Relaxed structures: P63/mmc VP(10-10) on F-43m CdTe(110)

6 cells of VP(10-10) on 4 of CdTe(110), with [1-210] along [001]; the film is strained by +4.0% and −0.7% in the plane and −0.6% along its normal. The learned potential PET-MAD placed the film on the substrate, for up to three pairs of terminations. DFT then relaxed up to 6 Å on each side of the interface, with the rest of the substrate held and the rest of the film rigid, and the same atoms of each slab alone.

The interface (40 Cd, 60 P, 40 Te and 60 V atoms), relaxed in r2SCAN+rVV10:
200
Lattice="0 6.5269 0 -18.4609 0 0 0 0 50.4" pbc="T T F"
Te -13.848 5.041 7.633
Te -9.233 5.041 7.633
Te -4.618 5.041 7.633
Te -0.002 5.041 7.633
Cd -16.157 3.733 8.439
Cd -11.542 3.733 8.439
Cd -6.927 3.733 8.439
Cd -2.311 3.733 8.439
Cd -13.847 6.459 10.053
Cd -9.231 6.459 10.053
Cd -4.616 6.459 10.053
Cd -0.001 6.459 10.053
Te -16.156 1.579 10.181
Te -11.541 1.579 10.181
Te -6.926 1.579 10.181
Te -2.31 1.579 10.181
Cd -16.153 3.264 12.444
Cd -11.538 3.264 12.444
Cd -6.923 3.264 12.444
Cd -2.308 3.264 12.444
Te -13.846 4.895 12.444
Te -9.23 4.895 12.444
Te -4.615 4.895 12.444
Te 0 4.895 12.444
Cd -13.846 0 14.751
Cd -9.23 0 14.751
Cd -4.615 0 14.751
Cd 0 0 14.751
Te -16.153 1.632 14.751
Te -11.538 1.632 14.751
Te -6.923 1.632 14.751
Te -2.308 1.632 14.751
Cd -16.153 3.264 17.059
Cd -11.538 3.264 17.059
Cd -6.923 3.264 17.059
Cd -2.308 3.264 17.059
Te -13.846 4.895 17.059
Te -9.23 4.895 17.059
Te -4.615 4.895 17.059
Te 0 4.895 17.059
Cd -13.846 0 19.366
Cd -9.23 0 19.366
Cd -4.615 0 19.366
Cd 0 0 19.366
Te -16.153 1.632 19.366
Te -11.538 1.632 19.366
Te -6.923 1.632 19.366
Te -2.308 1.632 19.366
Cd -16.153 3.264 21.674
Cd -11.538 3.264 21.674
Cd -6.923 3.264 21.674
Cd -2.308 3.264 21.674
Te -13.846 4.895 21.674
Te -9.23 4.895 21.674
Te -4.615 4.895 21.674
Te 0 4.895 21.674
Cd -13.846 0 23.982
Cd -9.23 0 23.982
Cd -4.615 0 23.982
Cd 0 0 23.982
Te -16.153 1.632 23.982
Te -11.538 1.632 23.982
Te -6.923 1.632 23.982
Te -2.308 1.632 23.982
Te -4.551 4.622 26.017
Te -13.828 4.62 26.145
Cd -7.098 3.321 26.217
Cd -11.373 3.207 26.342
Cd -2.025 3.284 26.259
Cd -16.3 3.217 26.353
Te -18.36 5.11 26.384
Te -9.286 5.068 26.354
Te -15.578 1.312 28.378
Te -11.928 1.278 28.398
Cd -5.228 5.694 28.384
Te -7.474 2.237 28.834
Te -1.511 2.168 28.822
Cd -13.768 5.45 28.819
Cd -8.077 5.924 28.822
Cd -1.23 5.811 28.871
P -16.821 3.984 30.207
P -10.643 3.987 30.205
P -16.933 0.666 30.34
P -10.517 0.663 30.339
P -4.475 0.667 30.263
P -4.495 3.98 30.261
V -15.375 2.317 31.115
V -12.093 2.314 31.112
V -3.015 2.325 31.125
V -18.364 2.429 31.139
V -9.096 2.444 31.129
V -5.98 2.305 31.162
V -15.319 5.529 31.225
V -12.152 5.531 31.214
V -5.991 5.58 31.203
V -3 5.572 31.241
V -18.293 5.475 31.264
V -9.187 5.474 31.281
P -13.732 0.702 31.867
P -13.729 3.875 31.927
P -7.582 0.668 31.962
P -1.423 0.674 31.97
P -7.54 3.969 31.98
P -1.458 3.958 31.979
P -16.805 2.326 32.928
P -10.658 2.327 32.925
P -4.498 2.316 32.974
P -16.801 5.584 33.006
P -10.671 5.583 33.011
P -4.505 5.582 32.99
V -18.355 0.7 33.802
V -15.255 0.699 33.767
V -12.21 0.702 33.767
V -9.11 0.697 33.803
V -6.052 0.693 33.794
V -2.952 0.691 33.802
V -18.361 3.944 33.798
V -12.214 3.947 33.794
V -9.103 3.943 33.803
V -6.044 3.941 33.814
V -2.959 3.945 33.817
V -15.251 3.951 33.791
P -13.733 2.316 34.673
P -7.581 2.321 34.683
P -1.424 2.322 34.684
P -13.732 5.59 34.677
P -7.579 5.582 34.683
P -1.422 5.582 34.687
P -16.81 0.686 35.617
P -10.656 0.686 35.617
P -4.502 0.686 35.617
P -16.81 3.95 35.617
P -10.656 3.95 35.617
P -4.502 3.95 35.617
V -18.348 2.319 36.497
V -15.271 2.319 36.496
V -12.194 2.319 36.497
V -9.117 2.319 36.496
V -6.04 2.319 36.497
V -2.963 2.319 36.496
V -18.348 5.582 36.497
V -15.271 5.583 36.496
V -12.194 5.582 36.497
V -9.117 5.583 36.496
V -6.04 5.582 36.497
V -2.963 5.583 36.496
P -13.733 0.687 37.375
P -7.58 0.687 37.375
P -1.426 0.687 37.375
P -13.733 3.95 37.375
P -7.58 3.95 37.375
P -1.426 3.95 37.375
P -16.809 2.317 38.306
P -10.655 2.317 38.306
P -4.502 2.317 38.306
P -16.809 5.58 38.306
P -10.655 5.58 38.306
P -4.502 5.58 38.306
V -18.323 0.685 39.183
V -15.296 0.685 39.182
V -12.169 0.685 39.183
V -9.143 0.685 39.182
V -6.015 0.685 39.183
V -2.989 0.685 39.182
V -18.323 3.949 39.183
V -15.296 3.948 39.182
V -12.169 3.949 39.183
V -9.143 3.948 39.182
V -6.015 3.949 39.183
V -2.989 3.948 39.182
P -13.732 2.316 39.984
P -7.578 2.316 39.984
P -1.424 2.316 39.984
P -13.732 5.58 39.984
P -7.578 5.58 39.984
P -1.424 5.58 39.984
P -16.808 0.685 41.114
P -10.655 0.685 41.114
P -4.501 0.685 41.114
P -16.808 3.948 41.114
P -10.655 3.948 41.114
P -4.501 3.948 41.114
V -18.453 2.317 41.758
V -15.165 2.315 41.757
V -12.299 2.317 41.758
V -9.011 2.315 41.757
V -6.146 2.317 41.758
V -2.858 2.315 41.757
V -18.453 5.58 41.758
V -15.165 5.578 41.757
V -12.299 5.58 41.758
V -9.011 5.578 41.757
V -6.146 5.58 41.758
V -2.858 5.578 41.757
P -13.732 0.685 42.787
P -7.579 0.685 42.787
P -1.425 0.685 42.787
P -13.732 3.949 42.787
P -7.579 3.949 42.787
P -1.425 3.949 42.787

The strained slab of P63/mmc VP(10-10) alone (60 P and 60 V atoms), relaxed in r2SCAN+rVV10:
120
Lattice="0 6.5269 0 -18.4609 0 0 0 0 25.6" pbc="T T F"
P -16.803 0.68 6.55
P -10.649 0.68 6.55
P -4.495 0.68 6.55
P -16.803 3.943 6.55
P -10.649 3.943 6.55
P -4.495 3.943 6.55
V -18.264 2.312 7.524
V -15.341 2.311 7.524
V -12.111 2.311 7.524
V -9.188 2.313 7.524
V -5.957 2.311 7.524
V -3.034 2.312 7.524
V -18.264 5.575 7.524
V -15.341 5.576 7.524
V -12.111 5.576 7.524
V -9.188 5.574 7.524
V -5.957 5.575 7.524
V -3.034 5.575 7.524
P -13.726 0.68 8.223
P -7.572 0.68 8.222
P -1.419 0.68 8.222
P -13.726 3.943 8.222
P -7.572 3.943 8.223
P -1.419 3.943 8.223
P -16.803 2.312 9.275
P -10.649 2.312 9.275
P -4.495 2.312 9.275
P -16.803 5.575 9.275
P -10.649 5.575 9.275
P -4.495 5.575 9.275
V -18.362 0.68 10.114
V -15.244 0.68 10.113
V -12.208 0.68 10.113
V -9.09 0.68 10.114
V -6.054 0.68 10.113
V -2.936 0.68 10.114
V -18.362 3.944 10.113
V -15.244 3.944 10.114
V -12.208 3.944 10.114
V -9.09 3.944 10.113
V -6.054 3.944 10.114
V -2.937 3.944 10.114
P -13.726 2.312 10.984
P -7.572 2.312 10.984
P -1.419 2.312 10.984
P -13.726 5.576 10.984
P -7.572 5.575 10.984
P -1.419 5.575 10.984
P -16.803 0.68 11.922
P -10.649 0.68 11.922
P -4.496 0.68 11.922
P -16.803 3.943 11.922
P -10.649 3.943 11.922
P -4.496 3.943 11.922
V -18.341 2.313 12.802
V -15.264 2.313 12.8
V -12.188 2.313 12.802
V -9.11 2.313 12.8
V -6.034 2.313 12.802
V -2.957 2.313 12.8
V -18.341 5.576 12.802
V -15.264 5.577 12.8
V -12.188 5.576 12.802
V -9.11 5.577 12.8
V -6.034 5.576 12.802
V -2.957 5.577 12.8
P -13.727 0.68 13.68
P -7.573 0.68 13.68
P -1.419 0.68 13.68
P -13.727 3.944 13.68
P -7.573 3.944 13.68
P -1.419 3.944 13.68
P -16.802 2.311 14.611
P -10.649 2.311 14.611
P -4.495 2.311 14.611
P -16.802 5.574 14.611
P -10.649 5.574 14.611
P -4.495 5.574 14.611
V -18.316 0.679 15.488
V -15.29 0.678 15.487
V -12.162 0.679 15.488
V -9.136 0.678 15.487
V -6.009 0.679 15.488
V -2.982 0.678 15.487
V -18.316 3.943 15.488
V -15.29 3.942 15.487
V -12.162 3.943 15.488
V -9.136 3.942 15.487
V -6.009 3.943 15.488
V -2.982 3.942 15.487
P -13.725 2.31 16.289
P -7.572 2.31 16.289
P -1.418 2.31 16.289
P -13.725 5.573 16.289
P -7.572 5.573 16.289
P -1.418 5.573 16.289
P -16.802 0.679 17.419
P -10.648 0.679 17.419
P -4.495 0.679 17.419
P -16.802 3.942 17.419
P -10.648 3.942 17.419
P -4.495 3.942 17.419
V -18.446 2.31 18.063
V -15.158 2.308 18.061
V -12.293 2.31 18.063
V -9.005 2.308 18.061
V -6.139 2.31 18.063
V -2.851 2.308 18.061
V -18.446 5.574 18.063
V -15.158 5.572 18.061
V -12.293 5.574 18.063
V -9.005 5.572 18.061
V -6.139 5.574 18.063
V -2.851 5.572 18.061
P -13.726 0.679 19.092
P -7.572 0.679 19.092
P -1.419 0.679 19.092
P -13.726 3.942 19.092
P -7.572 3.942 19.092
P -1.419 3.942 19.092
